Relaxed structures from a DFT study of these cases:
- a 2-atom Ru cluster on bare Si0.5Ge0.5(100), with buckled dimers (p(2×2))
- a single Ru adatom on bare Si0.5Ge0.5(100), with buckled dimers (p(2×2))
- a 3-atom Ru cluster on bare Si0.5Ge0.5(100), with buckled dimers (p(2×2))

They can include metastable forms and reference structures, such as a clean host or a free molecule. Learned potentials proposed many of the starting structures, and made any amorphous part.

A slab (Ge28H16Ru2Si28), relaxed in rev-vdW-DF2 with the first 32 atoms held:
74
Lattice="11.0667 0 0 0 11.0667 0 0 0 28" pbc="T T F"
H 3.598 0.842 2.015
H 9.121 0.841 2.006
H 4.704 1.916 2.021
H 10.257 1.954 2.036
H 0.807 3.582 2.037
H 6.372 3.599 2.017
H 1.93 4.685 2.029
H 7.483 4.721 2.046
H 9.133 6.326 2.044
H 3.584 6.371 2
H 4.724 7.488 2.036
H 10.237 7.505 2.044
H 0.831 9.102 2.049
H 6.342 9.119 2.042
H 1.928 10.234 2.017
H 7.467 10.225 2.018
Ge 2.767 0 2.959
Ge 8.3 0 2.959
Si 0 2.767 2.959
Ge 5.533 2.767 2.959
Ge 2.767 5.533 2.959
Si 8.3 5.533 2.959
Si 0 8.3 2.959
Si 5.533 8.3 2.959
Si 1.383 1.383 4.343
Ge 6.917 1.383 4.343
Si 4.15 4.15 4.343
Ge 9.683 4.15 4.343
Si 1.383 6.917 4.343
Si 6.917 6.917 4.343
Ge 4.15 9.683 4.343
Ge 9.683 9.683 4.343
Si 5.529 0.011 5.727
Si 2.751 2.799 5.707
Si 0.08 5.509 5.696
Si 8.233 8.331 5.693
Ge 0.021 0.008 5.808
Ge 8.339 2.725 5.801
Ge 5.499 5.554 5.758
Ge 2.721 8.284 5.773
Ge 9.71 6.952 6.954
Ge 4.13 1.379 7.113
Si 6.889 4.12 7.07
Si 1.411 4.156 7.147
Si 9.725 1.381 7.244
Si 1.383 9.652 7.201
Ge 6.894 9.732 7.2
Ge 4.066 6.908 7.318
Si 8.424 5.413 8.213
Si 0.159 2.679 8.5
Si 2.825 10.96 8.522
Ge 5.498 2.869 8.569
Ge 10.977 8.298 8.572
Si 5.403 8.444 8.608
Ge 8.279 0.119 8.727
Ge 2.584 5.535 8.823
Ge 9.769 4.086 9.8
Si 7.311 6.64 9.795
Si 1.571 1.375 9.942
Si 9.618 9.69 10.049
Ge 4.154 4.173 10.191
Ge 6.845 1.55 10.274
Ge 1.111 7.006 10.328
Si 3.964 9.658 10.257
Ru 5.85 8.045 10.816
Si 0.626 10.461 10.775
Si 4.633 0.781 10.87
Ge 7.756 3.789 11.217
Si 10.055 6.012 11.228
Si 5.412 5.863 11.506
Ge 3.013 2.416 11.708
Ge 8.064 8.631 11.682
Ge 2.169 8.843 11.809
Ru 7.817 6.159 11.919

A slab (Ge28H16Ru3Si28), relaxed in r2SCAN+rVV10 with the first 32 atoms held:
75
Lattice="11.0667 0 0 0 11.0667 0 0 0 28" pbc="T T F"
H 3.598 0.842 2.015
H 9.121 0.841 2.006
H 4.704 1.916 2.021
H 10.257 1.954 2.036
H 0.807 3.582 2.037
H 6.372 3.599 2.017
H 1.93 4.685 2.029
H 7.483 4.721 2.046
H 9.133 6.326 2.044
H 3.584 6.371 2
H 4.724 7.488 2.036
H 10.237 7.505 2.044
H 0.831 9.102 2.049
H 6.342 9.119 2.042
H 1.928 10.234 2.017
H 7.467 10.225 2.018
Ge 2.767 0 2.959
Ge 8.3 0 2.959
Si 0 2.767 2.959
Ge 5.533 2.767 2.959
Ge 2.767 5.533 2.959
Si 8.3 5.533 2.959
Si 0 8.3 2.959
Si 5.533 8.3 2.959
Si 1.383 1.383 4.343
Ge 6.917 1.383 4.343
Si 4.15 4.15 4.343
Ge 9.683 4.15 4.343
Si 1.383 6.917 4.343
Si 6.917 6.917 4.343
Ge 4.15 9.683 4.343
Ge 9.683 9.683 4.343
Si 5.531 0.021 5.734
Si 2.763 2.771 5.676
Si 0.053 5.494 5.673
Ge 5.556 5.513 5.733
Ge 2.704 8.307 5.73
Si 8.209 8.349 5.679
Ge 0.01 0.035 5.789
Ge 8.337 2.746 5.802
Ge 9.655 6.925 6.872
Ge 4.185 1.442 7.096
Si 1.308 4.013 7.052
Si 6.98 4.174 7.121
Ge 3.97 6.781 7.116
Si 1.37 9.672 7.135
Si 9.733 1.413 7.248
Ge 6.908 9.768 7.189
Si 8.442 5.535 8.338
Si 2.739 0.008 8.412
Ge 10.957 8.269 8.386
Ge 5.636 2.844 8.548
Ge 2.57 5.344 8.537
Si 0.088 2.731 8.658
Ge 8.379 0.256 8.851
Si 5.066 7.734 8.935
Si 7.174 7.013 9.601
Ru 6.62 9.42 9.555
Si 4.321 10.052 9.75
Ge 10.188 4.689 9.844
Ge 0.905 6.602 9.864
Si 9.821 9.725 9.919
Si 1.653 1.372 10.003
Ge 4.065 4.026 9.989
Ge 7.296 2.078 10.235
Si 0.859 10.334 10.634
Si 5.132 6.024 10.785
Si 5.633 0.448 11.022
Ru 4.508 8.233 11.173
Si 8.283 8.554 11.232
Ge 2.15 8.365 11.253
Ge 8.252 4.788 11.419
Ge 3.497 2.075 11.562
Ru 7.022 6.737 11.894
Ge 6.262 9.467 12.34

A slab (Ge28H16Ru3Si28), relaxed in PBEsol with the first 32 atoms held:
75
Lattice="11.0667 0 0 0 11.0667 0 0 0 28" pbc="T T F"
H 3.598 0.842 2.015
H 9.121 0.841 2.006
H 4.704 1.916 2.021
H 10.257 1.954 2.036
H 0.807 3.582 2.037
H 6.372 3.599 2.017
H 1.93 4.685 2.029
H 7.483 4.721 2.046
H 9.133 6.326 2.044
H 3.584 6.371 2
H 4.724 7.488 2.036
H 10.237 7.505 2.044
H 0.831 9.102 2.049
H 6.342 9.119 2.042
H 1.928 10.234 2.017
H 7.467 10.225 2.018
Ge 2.767 0 2.959
Ge 8.3 0 2.959
Si 0 2.767 2.959
Ge 5.533 2.767 2.959
Ge 2.767 5.533 2.959
Si 8.3 5.533 2.959
Si 0 8.3 2.959
Si 5.533 8.3 2.959
Si 1.383 1.383 4.343
Ge 6.917 1.383 4.343
Si 4.15 4.15 4.343
Ge 9.683 4.15 4.343
Si 1.383 6.917 4.343
Si 6.917 6.917 4.343
Ge 4.15 9.683 4.343
Ge 9.683 9.683 4.343
Si 5.528 0.023 5.727
Si 2.766 2.767 5.682
Si 0.058 5.492 5.673
Ge 5.558 5.514 5.732
Ge 2.699 8.311 5.731
Si 8.203 8.348 5.674
Ge 0.011 0.037 5.796
Ge 8.337 2.745 5.805
Ge 9.649 6.921 6.867
Ge 4.192 1.431 7.111
Si 1.305 4.013 7.052
Si 6.979 4.176 7.121
Ge 3.968 6.778 7.112
Si 1.375 9.678 7.147
Ge 6.886 9.754 7.178
Si 9.712 1.4 7.257
Si 8.438 5.532 8.344
Si 2.73 0.014 8.444
Ge 10.948 8.282 8.381
Ge 5.644 2.842 8.558
Ge 2.574 5.345 8.551
Si 0.071 2.735 8.651
Ge 8.361 0.283 8.912
Si 5.058 7.788 8.913
Ru 6.617 9.484 9.543
Si 7.171 7.047 9.573
Ge 10.197 4.701 9.832
Ge 0.894 6.611 9.864
Si 9.865 9.77 9.922
Si 4.312 10.14 9.856
Si 1.669 1.44 9.994
Ge 4.074 4.022 10.003
Ge 7.421 2.265 10.221
Si 0.929 10.369 10.552
Si 5.14 6.018 10.802
Si 5.872 0.493 10.909
Ru 4.546 8.229 11.16
Ge 2.207 8.392 11.155
Si 8.289 8.583 11.166
Ge 8.268 4.872 11.417
Ge 3.596 1.984 11.507
Ru 7.014 6.806 11.887
Ge 6.256 9.489 12.337

A slab (Ge28H16Ru3Si28), relaxed in rev-vdW-DF2 with the first 32 atoms held:
75
Lattice="11.0667 0 0 0 11.0667 0 0 0 28" pbc="T T F"
H 3.598 0.842 2.015
H 9.121 0.841 2.006
H 4.704 1.916 2.021
H 10.257 1.954 2.036
H 0.807 3.582 2.037
H 6.372 3.599 2.017
H 1.93 4.685 2.029
H 7.483 4.721 2.046
H 9.133 6.326 2.044
H 3.584 6.371 2
H 4.724 7.488 2.036
H 10.237 7.505 2.044
H 0.831 9.102 2.049
H 6.342 9.119 2.042
H 1.928 10.234 2.017
H 7.467 10.225 2.018
Ge 2.767 0 2.959
Ge 8.3 0 2.959
Si 0 2.767 2.959
Ge 5.533 2.767 2.959
Ge 2.767 5.533 2.959
Si 8.3 5.533 2.959
Si 0 8.3 2.959
Si 5.533 8.3 2.959
Si 1.383 1.383 4.343
Ge 6.917 1.383 4.343
Si 4.15 4.15 4.343
Ge 9.683 4.15 4.343
Si 1.383 6.917 4.343
Si 6.917 6.917 4.343
Ge 4.15 9.683 4.343
Ge 9.683 9.683 4.343
Si 2.762 2.775 5.69
Si 0.06 5.494 5.688
Si 8.201 8.344 5.7
Ge 0.014 0.036 5.814
Si 5.532 0.016 5.759
Ge 8.334 2.749 5.833
Ge 5.564 5.509 5.755
Ge 2.698 8.311 5.755
Ge 9.661 6.925 6.906
Ge 4.192 1.452 7.132
Si 1.306 4.015 7.079
Si 6.986 4.185 7.176
Ge 3.976 6.784 7.159
Si 1.377 9.681 7.186
Ge 6.886 9.742 7.245
Si 9.73 1.408 7.287
Si 8.461 5.531 8.405
Si 2.748 0.019 8.463
Ge 10.962 8.275 8.454
Ge 5.643 2.853 8.628
Ge 2.555 5.353 8.605
Si 0.083 2.732 8.694
Ge 8.361 0.294 8.933
Si 5.075 7.736 9.002
Ru 6.64 9.438 9.646
Si 7.189 7.01 9.671
Si 4.313 10.056 9.83
Ge 10.185 4.669 9.947
Ge 0.902 6.617 9.985
Si 9.806 9.741 9.979
Si 1.65 1.387 10.052
Ge 4.029 4.005 10.084
Ge 7.33 2.144 10.358
Si 0.848 10.349 10.717
Si 5.119 6.004 10.896
Si 5.671 0.45 11.092
Ru 4.522 8.231 11.265
Si 8.315 8.552 11.338
Ge 2.151 8.397 11.429
Ge 8.233 4.749 11.568
Ge 3.481 2.035 11.692
Ru 7.019 6.75 11.989
Ge 6.255 9.457 12.487
